Relaxed surfaces of OLi2 (P-62m)

Miller indices refer to the conventional cell with roughly a = 5.2 Å, c = 2.9 Å. A slab's termination, or an adsorbate's site, needn't be the most stable one. Unless it was free, the lattice is the bulk crystal's, which may come from another functional.

A (10-11) slab (60 Li and 30 O atoms), relaxed in r2SCAN with the first 32 atoms held:
90
Lattice="5.0735 0 0 0 10.6592 0 0 0 26.4941" pbc="T T F"
O 2.537 4.622 11.175
O 0 9.952 11.175
Li 0.666 4.365 11.351
Li 3.203 9.695 11.351
Li 4.032 1.074 11.781
Li 1.495 6.404 11.781
Li 3.742 3.415 12.004
Li 1.205 8.744 12.004
Li 1.495 0.426 12.226
Li 4.032 5.755 12.226
Li 0.666 2.464 12.656
Li 3.203 7.793 12.656
O 2.537 2.207 12.833
O 0 7.537 12.833
O 0 4.268 13.247
Li 2.083 4.268 13.247
O 2.537 9.598 13.247
Li 4.619 9.598 13.247
O 0 1 13.662
O 2.537 6.329 13.662
Li 3.203 0.743 13.838
Li 0.666 6.073 13.838
Li 4.032 2.781 14.268
Li 1.495 8.111 14.268
Li 3.742 5.122 14.49
Li 1.205 10.451 14.49
Li 1.495 2.133 14.713
Li 4.032 7.462 14.713
Li 0.666 4.171 15.143
Li 3.203 9.501 15.143
O 2.537 3.914 15.319
O 0 9.244 15.319
Li 1.162 5.932 7.25
Li 1.457 8.736 7.226
Li 4.332 10.324 7.257
Li 4.25 2.518 7.543
Li 3.331 4.495 7.576
O 0.122 4.28 7.777
O 0.292 7.588 7.825
O 2.837 9.596 7.937
Li 3.559 7.82 7.972
Li 1.12 2.752 8.1
O 0.119 0.965 8.232
O 2.707 6.035 8.344
Li 2.076 0.643 8.352
Li 4.601 5.988 8.549
O 2.802 2.918 8.572
Li 1.679 4.632 9.249
Li 1.372 7.056 9.323
Li 4.046 10.154 9.424
Li 3.854 1.749 9.539
Li 4.154 4 9.694
Li 1.797 9.4 9.698
Li 0.718 0.857 10.142
Li 3.186 6.134 10.191
O 2.577 0.508 10.325
O 0.015 5.918 10.387
O 0.008 2.557 10.83
Li 2.066 2.589 10.762
O 2.538 7.916 10.804
Li 4.608 7.785 10.905
Li 2.071 6.081 15.589
Li 4.603 0.618 15.732
O 2.545 0.65 15.664
O 0.001 5.95 15.69
O 2.552 7.948 16.107
O 0.04 2.699 16.169
Li 0.649 7.732 16.303
Li 3.254 2.35 16.352
Li 4.334 4.466 16.796
Li 1.617 9.866 16.8
Li 1.318 1.457 16.955
Li 1.509 3.712 17.07
Li 3.909 6.81 17.171
Li 4.216 9.233 17.245
O 0.265 0.289 17.922
Li 2.065 7.878 17.945
Li 4.612 2.563 18.142
O 0.17 7.831 18.15
O 2.656 2.242 18.262
Li 3.657 0.455 18.394
Li 1.022 6.046 18.522
O 0.3 4.27 18.557
O 2.829 6.278 18.669
O 2.659 9.586 18.717
Li 0.794 9.371 18.918
Li 1.713 0.689 18.951
Li 1.795 3.542 19.237
Li 3.699 7.934 19.244
Li 3.994 5.13 19.268

A (10-12) slab (48 Li and 24 O atoms), relaxed in r2SCAN with the first 30 atoms held:
72
Lattice="5.0735 0 0 0 9.2909 0 0 0 25.2168" pbc="T T F"
O 0 0.49 10.469
Li 2.083 0.49 10.469
Li 1.205 5.135 10.469
Li 3.203 4.044 10.843
O 0 3.75 10.944
Li 4.032 8.075 11.054
Li 1.495 7.331 11.31
O 2.537 2.365 11.42
Li 0.666 2.07 11.521
Li 3.742 0.979 11.895
O 2.537 5.625 11.895
Li 4.619 5.625 11.895
Li 0.666 9.179 12.27
O 2.537 8.885 12.371
Li 1.495 3.919 12.481
Li 4.032 3.175 12.736
O 0 7.5 12.846
Li 3.203 7.205 12.947
O 0 1.469 13.322
Li 2.083 1.469 13.322
Li 1.205 6.114 13.322
Li 3.203 5.024 13.696
O 0 4.729 13.797
Li 4.032 9.054 13.907
Li 1.495 8.31 14.163
O 2.537 3.344 14.273
Li 0.666 3.05 14.374
Li 3.742 1.959 14.748
O 2.537 6.604 14.748
Li 4.619 6.604 14.748
Li 0.199 7.77 6.449
Li 0.222 4.449 6.727
O 0.193 6.148 7.088
Li 4.067 1.427 7.248
O 0.148 9.207 7.531
O 4.898 3.046 7.787
Li 0.958 1.618 7.865
Li 2.024 9.047 7.912
Li 3.04 3.34 7.962
Li 4.153 6.913 8.333
Li 1.52 6.15 8.386
O 2.652 1.48 8.483
Li 3.942 0.066 8.978
Li 4.62 4.577 9.034
O 2.568 4.659 9.166
O 2.602 7.895 9.295
Li 0.698 8.224 9.363
Li 1.566 2.988 9.687
Li 4.066 2.188 9.83
O 0.014 6.555 10.044
Li 3.188 6.206 10.104
Li 0.651 0.887 15.113
O 2.55 0.539 15.173
Li 1.529 4.906 15.387
Li 4.103 4.105 15.529
Li 3.235 8.16 15.854
O 0.065 8.489 15.921
O 0.032 2.434 16.051
Li 2.083 2.517 16.183
Li 1.405 7.027 16.239
O 0.115 5.614 16.733
Li 4.057 0.944 16.831
Li 1.616 0.181 16.884
Li 0.503 3.753 17.255
Li 4.561 7.338 17.305
O 2.362 4.048 17.429
Li 3.495 5.476 17.352
O 2.684 7.177 17.686
Li 1.531 5.667 17.969
O 2.729 0.945 18.128
Li 2.759 2.645 18.49
Li 2.735 8.614 18.768
